Relaxed structures from a DFT study of interstitial H near the interface of amorphous ZrO2 on amorphous SiO2

They can include metastable forms and reference structures, such as a clean host or a free molecule. Learned potentials proposed many of the starting structures, and made any amorphous part.

A periodic cell (HO300Si70Zr80, charge +1), relaxed in HSE06:
451
Lattice="11 11 0 -11 11 0 0 0 24.5741" pbc="T T T"
Zr -2.938 7.361 0.096
O -3.933 14.65 0.131
O 7.034 14.644 0.129
Si -2.943 13.347 0.2
Si 8.032 13.348 0.22
Zr -2.947 18.342 0.153
Zr -7.736 10.714 0.264
Zr 3.289 10.743 0.291
O 0.76 8.67 0.477
O 0.759 19.623 0.467
O 1.199 3.278 0.583
O 1.234 14.249 0.595
Zr -6.65 7.569 0.921
O -3.909 12.206 0.898
Zr 4.352 7.583 0.951
O 7.096 12.204 0.957
O -1.664 2.802 1.106
O -1.639 13.778 1.095
Zr -0.359 4.685 1.158
O -4.741 8.022 1.248
Zr -0.366 15.633 1.171
O 6.263 8.008 1.306
Zr -0.199 10.281 1.279
O 1.581 11.263 1.326
Zr -0.208 21.224 1.275
O -2.244 5.77 1.367
O -1.949 8.68 1.427
O -9.441 11.22 1.365
O -2.252 16.741 1.399
Zr -3.683 10.062 1.5
O -1.965 19.671 1.48
Zr 7.318 10.072 1.56
O -7.576 9.239 1.898
O -7.047 11.833 1.892
O 3.977 11.843 1.937
O 3.387 9.23 1.988
O -1.898 11.135 2.032
O 9.138 11.134 2.059
Zr -8.749 13.124 2.1
Zr 2.244 13.109 2.15
O 0.615 5.955 2.358
O -6.797 14.3 2.415
O 0.6 16.891 2.389
O 3.451 6.669 2.518
O 4.188 14.317 2.536
O 3.438 17.663 2.503
Zr -5.302 12.899 2.604
Zr 5.693 12.927 2.737
O -5.122 10.778 2.88
Zr -3.123 4.94 3.036
O 0.255 9.101 2.993
O 5.888 10.798 2.987
O -3.578 13.926 2.956
O 7.429 13.954 2.998
O 0.231 20.038 3.005
O 0.296 1.706 3.079
O 0.262 12.578 3.091
Zr -3.15 15.902 3.059
Zr -1.665 1.912 3.159
O -1.158 4.172 3.244
Zr -1.678 12.884 3.179
Zr 1.743 7.686 3.322
O -1.185 15.123 3.266
Zr 1.688 18.596 3.311
O 1.826 3.685 3.423
O -3.359 9.195 3.36
O 7.639 9.207 3.421
O -5.055 5.453 3.518
Zr -1.585 8.284 3.51
Zr -7.301 10.453 3.526
O 1.68 14.572 3.483
Zr 3.854 4.921 3.614
Zr 3.755 10.455 3.597
O -5.09 16.396 3.559
Zr -1.608 19.264 3.566
Zr 3.952 16.004 3.694
O 2.603 12.031 4.029
O -8.372 12.088 4.008
O -2.691 6.623 4.132
O -2.719 17.596 4.16
Zr 0.385 5.082 4.385
Zr 0.349 16.001 4.431
O -8.231 8.77 4.501
O -2.692 11.59 4.473
O 8.312 11.609 4.476
O -0.026 7.158 4.583
O 2.793 8.797 4.605
O -5.541 12.661 4.565
O -0.071 18.087 4.625
O 2.243 6.034 4.676
O 5.432 12.707 4.694
O 2.214 16.985 4.673
Zr -4.28 10.18 4.846
Zr 6.764 10.169 4.961
Zr 1.178 2.082 5.069
Zr 1.164 13.03 5.091
O -6.277 10.194 5.187
O -0.981 2.419 5.292
O 4.767 10.2 5.291
O -1 13.369 5.32
O 3.918 3.921 5.375
O -3.428 4.426 5.372
O -4.779 8.247 5.434
O 3.897 14.883 5.399
O -3.42 15.371 5.408
Zr -4.371 6.306 5.491
O 6.242 8.231 5.51
O -1.666 8.999 5.452
Zr -4.411 17.253 5.484
O -1.687 19.959 5.523
O 4.588 17.281 5.632
O -10.653 11.231 5.711
O 4.59 6.321 5.755
O 0.34 11.197 5.776
O 1.281 3.96 5.867
O 1.28 14.91 5.915
O -0.837 5.346 6.088
Zr -6.794 8.379 6.187
Zr -1.726 11.356 6.234
Zr 9.3 11.491 6.226
Zr -6.497 13.157 6.24
O -0.877 16.255 6.169
Zr 4.248 8.396 6.291
Zr 4.517 13.215 6.412
Zr -1.054 7.346 6.483
Zr -1.102 18.272 6.506
Zr -2.044 3.745 6.565
Zr -2.07 14.629 6.625
Zr 2.822 5.227 6.677
O -3.628 10.63 6.727
O -8.518 12.726 6.68
O 2.484 12.651 6.733
Zr 2.801 16.201 6.675
O 7.454 10.682 6.829
O -2.989 6.691 7.072
O -3.048 17.628 7.113
O -8.085 9.739 7.167
Zr -9.979 10.151 7.225
O 0.633 8.092 7.303
Zr 1.047 10.116 7.267
O 8.424 12.927 7.293
O 0.515 19.147 7.338
O 2.982 9.808 7.352
O -2.498 12.781 7.444
O -6.145 11.544 7.489
O -5.066 13.81 7.516
O 3.144 18.064 7.498
O 3.247 7.034 7.647
O 5.005 11.596 7.621
O 5.987 13.925 7.678
O -5.884 8.755 7.936
O -1.016 10.237 7.869
O 10.115 10.631 7.963
O 3.474 14.734 8.042
O 3.476 3.771 8.052
O 1.28 5.517 8.104
O 5.194 8.714 8.052
O 1.273 16.543 8.1
O 0.178 2.932 8.246
O 0.078 13.998 8.2
Zr -4.279 11.863 8.272
Zr 6.86 12.001 8.361
O -2.114 4.319 8.505
O -5.281 5.822 8.482
Zr 1.899 13.271 8.629
O -2.235 15.199 8.604
O -5.278 16.599 8.64
Zr 1.998 2.318 8.651
O -9.333 11.283 8.83
Zr -7.17 10.526 8.944
O 1.1 11.36 8.869
Zr 1.748 18.383 9.006
Zr -3.221 6.087 9.063
Zr 1.758 7.335 9.08
Zr 4.091 10.417 9.068
Zr -3.225 17.02 9.076
O -1.207 6.591 9.227
O -1.239 17.573 9.206
Zr -0.147 4.624 9.31
Zr -5.808 14.726 9.299
Zr 5.204 14.985 9.313
Zr -0.164 15.658 9.293
Zr 4.868 7.386 9.506
Zr -6.086 7.553 9.476
O 3.466 12.378 9.641
O -7.846 8.716 9.652
O 3.204 8.686 9.722
O -5.176 10.531 9.657
O 6.133 10.471 9.717
O -2.756 11.364 9.75
O -7.232 12.66 9.673
Zr -0.773 10.609 9.816
O 8.489 12.083 9.816
O -4.008 7.75 9.868
O 0.482 8.835 9.876
O -4.543 13.237 9.921
O 0.418 19.907 9.863
O 6.934 7.579 9.97
Zr 10.213 10.723 9.955
O 3.456 17.186 10.114
O 3.358 6.182 10.204
O 6.04 13.216 10.174
O -4.004 4.591 10.284
O 1.449 14.581 10.403
O 1.47 3.547 10.505
O 0.878 6.104 10.617
Zr -2.591 13.506 10.558
O -3.853 15.543 10.581
O 0.91 17.202 10.605
Zr 8.032 13.871 10.746
O 9.055 9.286 10.829
Zr -3.852 9.613 10.905
O -0.686 12.356 10.863
O -1.133 3.723 10.985
O -1.815 9.245 10.952
O -1.107 14.897 11.009
Zr -0.638 18.601 11.047
O 0.055 0.986 11.127
Zr -0.643 7.54 11.082
Zr 7.047 9.383 11.145
O -6.851 14.807 11.14
O 4.061 14.795 11.084
O 5.103 8.392 11.448
O -5.887 8.54 11.385
O 3.952 10.688 11.458
O -7.247 10.76 11.51
Zr 4.245 12.775 11.548
H -3.965 15.849 11.486
Zr 2.551 5.114 11.648
Zr 2.591 16.172 11.579
Zr -6.912 12.78 11.71
O -2.163 6.529 11.962
Zr 0.286 13.738 11.98
Zr 0.248 2.687 12.081
O -2.147 17.661 12.051
Si -6.832 9.443 12.354
Si 4.177 9.375 12.37
O -3.769 10.879 12.356
O 7.314 10.882 12.358
O 2.36 12.939 12.439
O -2.963 13.327 12.444
O 7.996 13.377 12.618
O 0.428 7.536 12.725
O -8.651 13.052 12.658
O 0.351 18.761 12.717
O -3.787 8.217 13.036
O 5.514 12.678 13.037
O -5.462 12.776 13.004
O 2.894 8.728 13.107
O 3.434 5.925 13.244
O 7.203 8.233 13.188
O -8.067 8.752 13.163
Si -3.943 12.246 13.174
Si 7.05 12.203 13.239
O 0.926 15.363 13.165
O 3.425 16.939 13.206
O 0.893 4.376 13.26
Si -2.714 7.024 13.379
Si -2.659 18.087 13.5
O -5.839 9.83 13.604
O 5.167 9.771 13.624
O 0.256 12.805 13.749
O 0.224 1.881 13.935
Si 1.806 12.43 13.917
O -9.09 10.876 14.106
O 1.991 10.871 14.07
Si -9.247 12.447 14.092
Si -4.839 8.717 14.206
O -3.386 5.853 14.265
Si 0.015 7.523 14.271
O -1.588 7.748 14.304
O -3.331 16.892 14.348
Si 0.043 18.596 14.281
Si 6.124 8.706 14.361
O -1.423 15.181 14.449
O -1.559 18.824 14.433
O -5.665 7.37 14.513
Si -8.714 9.386 14.521
Si 2.241 9.354 14.469
O -1.438 4.211 14.626
Si 4.276 6.083 14.602
Si 0.166 15.591 14.617
Si 4.303 17.109 14.551
Si 0.16 4.589 14.73
O 5.313 7.352 14.651
O -3.544 11.987 14.715
O 7.437 11.923 14.778
O -5.96 15.662 14.808
O 4.999 15.655 14.787
O 0.38 17.157 14.893
O 0.358 6.159 15.039
O 0.857 8.709 14.96
O 2.675 13.185 15.023
O 0.948 19.668 15.05
O -8.301 13.094 15.199
Si -2.644 15.797 15.335
Si -2.731 4.859 15.37
O -3.928 9.409 15.354
O 7.031 9.414 15.501
O 3.271 9.267 15.701
O -7.697 9.399 15.772
Si -3.396 10.873 15.865
Si 7.697 10.862 15.949
O -3.817 14.845 15.939
O 7.128 14.844 15.941
O 3.423 6.302 15.977
O 0.624 14.85 15.968
O 3.526 17.4 15.962
O 0.653 3.845 16.077
Si 5.509 14.904 16.136
Si -5.429 14.952 16.166
O 9.261 10.905 16.404
O 4.848 13.435 16.376
O -6.08 13.497 16.444
O -1.884 10.917 16.457
Si 3.296 12.992 16.506
O -2.174 5.712 16.625
Si -7.602 13.009 16.65
O -1.906 16.479 16.592
O 2.988 11.499 17.008
O 0.213 12.44 17.015
O 0.354 1.394 17.096
O -4.331 11.245 17.123
Si 3.342 9.945 17.163
Si -7.656 9.948 17.286
O 6.955 11.297 17.307
O -7.773 11.541 17.26
Si 0.815 13.94 17.282
Si 0.904 2.922 17.372
Si 4.131 6.202 17.435
O 4.958 15.755 17.413
O -5.958 15.851 17.425
Si 4.291 17.24 17.391
O 2.417 13.904 17.517
O 2.506 2.945 17.62
O -5.415 7.198 17.571
Si -1.067 11.661 17.644
O 5.183 7.391 17.743
O 4.823 9.946 17.702
Si 10.029 11.623 17.651
O -6.247 9.652 17.961
Si -2.069 5.763 18.225
O 2.455 9.085 18.193
O -8.69 9.153 18.238
Si -2.154 16.726 18.159
Si -4.859 10.336 18.329
O -3.497 17.534 18.328
Si 6.174 10.392 18.369
O -1.925 12.805 18.436
O 9.177 12.767 18.444
O 3.015 6.444 18.581
O 0.084 14.475 18.632
O 3.251 17.636 18.558
O 0.192 3.411 18.742
O -0.703 6.494 18.676
O -3.924 9.064 18.681
O -0.928 17.574 18.735
O -2.25 4.291 18.842
Si -4.487 7.55 18.846
Si 6.379 7.521 18.819
O 6.953 9.029 18.768
O 10.347 10.519 18.796
O -0.657 10.591 18.787
O -3.234 6.597 18.893
O -2.364 15.338 18.944
Si -1.382 14.108 19.243
Si -1.31 3.073 19.261
Si 2.615 7.878 19.266
Si 2.576 18.93 19.28
O -5.005 11.266 19.623
O 5.937 11.241 19.705
O 1.181 18.479 19.867
O 1.213 7.686 19.97
Si -0.309 7.228 20.057
Si -0.364 18.2 20.096
O 5.936 7.097 20.321
O -5.226 7.278 20.252
Si -1.119 10.188 20.29
Si 9.875 10.188 20.311
O 3.678 8.328 20.421
O -1.149 8.579 20.386
O -7.512 8.42 20.544
O -1.103 19.588 20.491
O 8.391 10.735 20.63
O -2.585 10.757 20.643
O -1.388 2.876 20.878
Si -4.006 11.476 20.857
Si 6.981 11.466 20.902
O -1.386 13.881 20.859
O -3.837 13.059 21.048
O 7.166 13.049 21.059
O -0.5 6.165 21.275
Si 4.742 7.511 21.334
Si -6.368 7.581 21.336
O -0.085 10.87 21.347
O -0.559 17.132 21.308
O 10.889 10.918 21.351
Si -2.675 13.839 21.844
Si -2.677 2.83 21.859
O 3.966 6.226 21.933
O 3.933 17.236 21.906
O -4.726 10.885 22.164
O 6.306 10.898 22.244
O -3.233 15.299 22.246
O -3.226 4.294 22.252
O -5.643 8.437 22.528
O 5.407 8.434 22.513
O 1.039 18.492 22.737
O 0.983 1.851 22.821
Si -0.295 6.579 22.828
O 1.073 7.502 22.766
Si -10.585 11.317 22.814
Si 0.437 11.308 22.803
O 1.007 12.841 22.816
O 5.189 15.191 22.929
Si -0.319 17.555 22.854
O 2.597 4.08 23.01
O 2.598 15.07 23
O -5.811 15.176 22.971
Si 3.872 5.112 23.121
O -9.296 10.256 23.141
O 1.733 10.264 23.142
Si 3.865 16.115 23.088
Si -4.908 9.71 23.219
O -1.552 7.441 23.316
Si 6.118 9.691 23.263
O 8.556 13.044 23.276
O -2.426 13.053 23.255
Si -4.327 4.587 23.41
Si -4.32 15.589 23.419
O -1.562 18.417 23.371
Si 1.95 2.786 23.746
Si 1.61 8.663 23.71
Si 1.981 13.767 23.747
Si 1.594 19.641 23.687
O -4.24 6.117 23.836
O -4.244 17.119 23.848
O -0.153 5.366 23.896
O -0.152 16.343 23.921
O -3.521 9.341 23.984
O 7.499 9.327 24.04
O -0.565 11.002 24.004
O 10.422 10.988 24.017
O -7.836 8.59 24.069
O 3.179 8.613 24.112
O 3.104 12.756 24.343
O -7.956 12.769 24.379
O 3.905 5.917 24.517
O 5.238 10.216 24.535
O -5.785 10.272 24.472
O 3.902 16.907 24.49

A periodic cell (HO300Si70Zr80, net moment 1 μB), relaxed in HSE06:
451
Lattice="11 11 0 -11 11 0 0 0 24.5741" pbc="T T T"
Zr -2.956 7.369 0.107
O -3.935 14.694 0.101
O 7.002 14.695 0.08
Zr -2.959 18.375 0.141
Si -2.979 13.379 0.197
Si 7.964 13.384 0.21
Zr -7.704 10.783 0.258
Zr 3.284 10.792 0.276
O 0.725 8.732 0.478
O 0.721 19.758 0.507
O 1.184 3.279 0.564
O 1.205 14.291 0.582
Zr -6.681 7.607 0.933
Zr 4.319 7.616 0.92
O -3.941 12.266 0.943
O 7.015 12.276 0.98
O -1.723 2.823 1.089
O -1.673 13.81 1.089
Zr -0.402 4.669 1.169
O -4.768 8.015 1.21
O 6.229 8.022 1.228
Zr -0.384 15.675 1.192
Zr -0.216 10.357 1.3
O -9.387 11.288 1.296
O 1.586 11.296 1.297
O -1.975 8.741 1.392
O -1.99 19.739 1.428
Zr -0.21 21.398 1.351
O -2.288 5.879 1.516
Zr -3.729 10.1 1.492
Zr 7.252 10.103 1.523
O -2.278 16.875 1.526
O -7.585 9.289 1.946
O -7.018 11.905 1.901
O 3.961 11.897 1.925
O 3.384 9.28 1.962
O -1.949 11.152 2.022
O 9.015 11.152 2.031
Zr -8.775 13.133 2.097
Zr 2.224 13.141 2.123
O 0.637 5.895 2.318
O 0.651 16.913 2.339
O 3.455 6.718 2.514
O -6.811 14.399 2.526
O 3.449 17.709 2.527
O 4.183 14.385 2.572
Zr -5.322 12.98 2.711
Zr 5.657 12.97 2.774
O 0.171 1.489 2.973
O 0.213 9.124 2.971
O -5.139 10.808 2.953
O 5.828 10.803 2.992
O 0.213 12.574 3
O -3.603 14.043 3.016
O 7.369 14.042 3.034
O 0.209 20.139 2.996
Zr -1.751 1.916 3.148
Zr -1.724 12.923 3.14
O -1.189 4.156 3.245
Zr -3.12 5.016 3.226
Zr -3.102 16.019 3.24
Zr 1.692 7.69 3.307
O -3.461 9.12 3.304
O 7.521 9.127 3.341
O -1.168 15.168 3.255
Zr 1.681 18.695 3.308
O 1.573 3.516 3.431
Zr -1.646 8.284 3.423
O 1.631 14.563 3.472
Zr -1.657 19.303 3.454
Zr -7.249 10.494 3.555
Zr 3.725 10.472 3.582
Zr 4.005 5.079 3.705
O -5.044 5.509 3.705
Zr 3.974 16.073 3.747
O -5.024 16.517 3.706
O -8.453 12.035 3.958
O 2.556 12.039 3.99
Zr 0.387 5.026 4.365
O -2.643 6.667 4.368
O -2.789 11.611 4.405
O 8.193 11.609 4.426
Zr 0.393 16.048 4.391
O -2.635 17.674 4.381
O -0.053 7.149 4.468
O -0.052 18.163 4.483
O 2.216 6 4.643
O -8.237 8.812 4.56
O 2.735 8.797 4.593
O -5.662 12.701 4.631
O 5.34 12.693 4.71
O 2.211 17.026 4.681
Zr -4.271 10.088 4.882
Zr 6.709 10.104 4.918
Zr 1.122 2.009 5.037
Zr 1.136 13.048 5.049
O -1.009 2.362 5.234
O -0.998 13.38 5.241
O -1.761 9.093 5.33
O -6.268 10.198 5.273
O 4.709 10.16 5.3
O -7.093 14.894 5.362
O 3.878 14.885 5.421
O -1.751 20.109 5.361
O -3.379 4.439 5.51
O -4.826 8.182 5.535
O -3.358 15.441 5.511
O 6.202 8.183 5.603
O 4.486 6.329 5.667
O -10.717 11.196 5.747
O 0.281 11.208 5.652
O 4.491 17.304 5.689
Zr -4.451 6.226 5.784
Zr -4.443 17.221 5.808
O 1.284 3.891 5.85
O 1.271 14.917 5.896
O -0.827 5.334 6.051
Zr -1.777 11.4 6.132
O -0.809 16.346 6.085
Zr 9.209 11.398 6.165
Zr -1.159 7.346 6.285
Zr -6.841 8.409 6.255
Zr 4.2 8.383 6.313
Zr -1.144 18.359 6.307
Zr -6.532 13.178 6.373
Zr 4.449 13.185 6.443
Zr -1.933 3.672 6.632
Zr 2.797 5.178 6.636
Zr -1.921 14.675 6.644
O -3.669 10.681 6.743
O -8.564 12.613 6.675
O 2.403 12.585 6.725
Zr 2.78 16.182 6.695
O 7.306 10.696 6.771
O -2.923 6.799 7.15
O 0.47 8.177 7.172
Zr 0.93 10.221 7.213
O -2.901 17.793 7.156
O 0.481 19.129 7.226
Zr -10.116 10.181 7.322
O -2.564 12.861 7.256
O 8.395 12.879 7.259
O 2.795 9.594 7.53
O -8.194 9.719 7.487
O -5.033 13.851 7.595
O 3.214 18.034 7.598
O 3.305 6.94 7.69
O 4.872 11.546 7.679
O -6.106 11.577 7.652
O 5.912 13.873 7.69
O -1.08 10.38 7.818
O 9.851 10.386 7.865
O 3.466 3.692 7.957
O 1.224 5.614 7.955
O -5.888 8.762 8.002
O 3.435 14.681 8.041
O 0.093 3.085 8.095
O 5.108 8.732 8.085
O 1.265 16.572 8.101
O -5.121 16.787 8.15
O -5.133 5.766 8.21
O 0.101 14.057 8.167
Zr -4.188 11.966 8.3
Zr 6.78 11.993 8.341
O -2.12 4.323 8.544
Zr 1.902 2.292 8.58
O -2.124 15.288 8.56
Zr 1.887 13.248 8.665
Zr 1.668 7.505 8.784
O 1.003 11.419 8.811
O -10.07 11.504 8.848
Zr 1.688 18.477 8.886
Zr -3.17 6.069 9.086
Zr 4.074 10.307 9.136
Zr -6.928 10.389 9.12
Zr -3.174 17.063 9.073
Zr -0.091 4.684 9.271
O -1.146 6.584 9.327
Zr -5.79 14.95 9.25
Zr -0.119 15.661 9.349
Zr -6.092 7.387 9.45
Zr 5.149 15.003 9.378
O -1.168 17.535 9.384
Zr 4.855 7.247 9.512
O -7.654 12.324 9.645
O -4.846 10.446 9.66
O 6.14 10.455 9.714
O -2.545 12.085 9.741
O 8.45 12.131 9.744
O 3.393 12.304 9.696
O 0.443 19.977 9.748
O 3.192 8.427 9.842
O -7.791 8.528 9.791
O 0.444 8.932 9.813
Zr -0.824 10.752 9.834
O -4.073 7.626 9.916
Zr 10.138 10.824 9.87
O 6.904 7.575 9.954
O -5.004 13.234 10.147
O 3.851 16.779 10.071
O 6.014 13.234 10.173
O -4.068 4.622 10.29
O 3.93 5.596 10.283
O -4.056 15.604 10.267
O 1.485 3.546 10.37
O 1.113 6.267 10.409
O 1.44 14.571 10.44
O 1.121 17.295 10.588
Zr -2.974 13.879 10.685
Zr 8.032 13.904 10.704
O -1.876 9.247 10.831
O 9.08 9.284 10.778
O -1.086 3.744 10.944
Zr -0.52 7.588 11.035
O -1.13 14.737 11.006
Zr -0.555 18.683 11.041
Zr 7.07 9.349 11.116
Zr -3.903 9.382 11.096
O -0.135 11.954 11.197
O 4.013 14.663 11.216
O -0.285 0.949 11.37
O -5.881 8.404 11.443
O 4.001 10.599 11.404
O -6.962 10.709 11.394
O 5.131 8.326 11.481
Zr -6.849 12.867 11.528
Zr 4.189 12.692 11.608
Zr 2.633 16.127 11.609
O -2.103 6.544 11.84
Zr 0.37 2.685 11.908
Zr 2.453 5.428 11.893
Zr 0.277 13.65 12.024
O -2.047 17.681 12.017
O 3.812 3.846 12.286
O -3.666 10.887 12.302
O 7.34 10.86 12.339
Si 4.228 9.336 12.38
Si -6.767 9.434 12.362
O -8.736 12.7 12.521
O 0.702 7.126 12.64
O 2.352 12.754 12.576
O -3.08 13.404 12.556
O 7.911 13.411 12.556
O 0.424 18.776 12.729
O -5.53 12.65 12.991
O 1.013 4.384 13.078
O -3.681 8.157 13.081
O 2.869 8.871 13.093
O -8.119 9.014 13.147
O 5.494 12.583 13.07
H -6.747 14.954 13.144
O 1.065 15.357 13.14
O 7.259 8.213 13.171
Si -3.993 12.199 13.173
Si 7.056 12.187 13.205
O 3.476 17.01 13.189
Si -2.581 6.945 13.311
O 3.434 6.249 13.401
Si -2.597 18.066 13.459
O -5.724 9.737 13.598
O 5.215 9.74 13.631
O 0.253 13.001 13.924
Si 1.699 12.316 14.03
O 0.389 2.34 14.07
O -1.354 7.649 14.1
Si -9.211 12.488 14.067
O -3.235 5.787 14.212
Si 0.204 7.166 14.19
O 1.462 10.742 14.163
Si -4.75 8.639 14.258
O -9.472 10.945 14.344
O -3.281 16.867 14.288
Si 0.099 18.545 14.282
Si 6.238 8.739 14.366
O -1.343 15.186 14.439
O -1.504 18.768 14.428
Si 2.15 9.337 14.475
Si -8.81 9.497 14.542
O -1.453 3.971 14.617
Si 0.199 4.144 14.647
O -5.565 7.297 14.562
Si 0.265 15.532 14.588
Si 4.329 17.094 14.555
Si 4.335 6.229 14.726
O -3.585 11.908 14.714
O 7.533 11.962 14.738
O 5.444 7.417 14.816
O 4.974 15.617 14.783
O -5.985 15.737 14.814
O 0.339 5.783 14.945
O 0.455 17.104 14.867
O 1.035 8.304 14.958
O 2.709 12.849 15.147
O -8.134 13.067 15.098
O 0.992 19.59 15.099
Si -2.655 4.769 15.349
Si -2.576 15.811 15.295
O -3.837 9.34 15.396
O 7.183 9.462 15.454
O -7.693 9.517 15.703
O 3.22 9.49 15.659
Si -3.333 10.833 15.872
Si 7.819 10.912 15.91
O -3.771 14.868 15.876
O 7.128 14.855 15.942
O 0.706 14.846 15.981
O 3.544 17.414 15.953
O 3.499 6.393 16.108
Si 5.512 14.886 16.136
Si -5.368 14.983 16.136
O 0.646 3.73 16.172
O -1.802 10.923 16.413
O 9.383 10.95 16.367
O 4.886 13.408 16.395
O -5.983 13.515 16.388
O -2.089 5.645 16.589
Si 3.358 12.916 16.621
Si -7.5 13.016 16.589
O -1.895 16.518 16.575
O 0.29 12.424 17.031
O 0.508 1.298 17.209
Si 3.444 9.942 17.182
Si -7.599 9.981 17.24
O -4.215 11.196 17.169
O 7.083 11.306 17.288
O -7.653 11.576 17.26
Si 0.877 13.933 17.293
O 3.133 11.505 17.357
O 4.934 15.736 17.404
O -5.87 15.841 17.43
Si 4.276 17.223 17.395
Si 1.004 2.85 17.452
Si 4.212 6.18 17.548
O 4.999 9.851 17.473
O 2.476 13.919 17.535
O 2.619 2.95 17.573
O -5.426 7.16 17.619
Si -1.011 11.652 17.628
Si 10.12 11.589 17.674
O -6.179 9.614 17.85
O 5.253 7.354 17.896
Si -1.996 5.734 18.19
O 2.615 8.992 18.175
O -8.634 9.182 18.188
Si -2.078 16.724 18.157
Si -4.815 10.274 18.329
Si 6.256 10.366 18.284
O -1.724 1.755 18.441
O -1.876 12.794 18.413
O -3.397 17.54 18.442
O 3.209 17.628 18.538
O 0.137 14.451 18.647
O 3.091 6.366 18.699
O -0.674 6.532 18.663
O -3.906 8.994 18.717
O -0.822 17.537 18.732
O -2.102 4.272 18.835
O -3.22 6.506 18.836
O 7.042 9.035 18.769
O 10.34 10.46 18.813
O -0.638 10.574 18.778
O 0.329 3.317 18.854
Si -4.46 7.476 18.87
Si 6.481 7.531 18.918
O -2.304 15.319 18.904
Si -1.339 14.088 19.236
Si 2.603 18.967 19.246
Si -1.211 3.036 19.296
Si 2.685 7.836 19.306
O -5.025 11.193 19.625
O 5.922 11.21 19.61
O 1.205 18.602 19.892
O 1.251 7.703 19.96
Si -0.274 7.242 20.056
Si -0.323 18.213 20.1
O -5.168 7.207 20.297
Si -1.113 10.196 20.285
Si 9.846 10.163 20.329
O 6.041 7.163 20.434
O -1.114 8.589 20.396
O 3.729 8.334 20.454
O -7.425 8.45 20.464
O -1.138 19.559 20.496
O -2.595 10.737 20.616
O 8.358 10.716 20.618
Si 6.936 11.44 20.84
Si -4.015 11.456 20.843
O -1.395 2.827 20.901
O -1.388 13.862 20.852
O -3.838 13.041 20.999
O 7.134 13.021 21.006
O -0.479 6.182 21.275
Si -6.346 7.593 21.323
O -0.11 10.914 21.345
O -0.49 17.15 21.317
Si 4.778 7.52 21.384
O 10.838 10.908 21.379
Si -2.722 2.798 21.835
Si -2.695 13.826 21.821
O 3.978 6.223 21.916
O 3.886 17.29 21.898
O -3.265 4.273 22.184
O -4.722 10.904 22.175
O 6.225 10.868 22.163
O -3.256 15.291 22.191
O -5.66 8.471 22.521
O 5.37 8.425 22.606
O 0.985 1.883 22.785
Si -0.322 6.603 22.837
O 1.052 7.522 22.791
Si -10.601 11.354 22.822
Si 0.416 11.354 22.802
O 0.991 12.886 22.801
O 1.029 18.539 22.807
O 5.159 15.244 22.884
Si -0.329 17.602 22.868
O 2.577 4.114 22.996
O 2.567 15.126 22.995
O -5.819 15.187 22.961
Si 3.866 5.123 23.112
O -9.306 10.305 23.13
O 1.707 10.303 23.124
Si 3.838 16.164 23.078
Si -4.902 9.722 23.225
O -2.475 13.055 23.247
O -1.576 7.472 23.307
Si 6.1 9.72 23.259
O 8.466 13.028 23.267
O -1.59 18.463 23.335
Si -4.345 4.615 23.35
Si -4.32 15.607 23.381
Si 1.946 2.807 23.726
Si 1.574 8.711 23.713
Si 1.956 13.816 23.737
Si 1.56 19.72 23.736
O -4.209 6.146 23.756
O -4.214 17.139 23.79
O -0.228 5.385 23.912
O -0.215 16.39 23.941
O -3.518 9.353 23.98
O 7.491 9.381 24.012
O -0.578 11.062 24.011
O -7.861 8.66 24.107
O 3.147 8.665 24.104
O 10.428 11.087 24.054
O -7.923 12.81 24.327
O 3.085 12.813 24.334
O 3.895 5.941 24.498
O -5.747 10.287 24.504
O 5.245 10.284 24.532
O 3.896 16.953 24.481
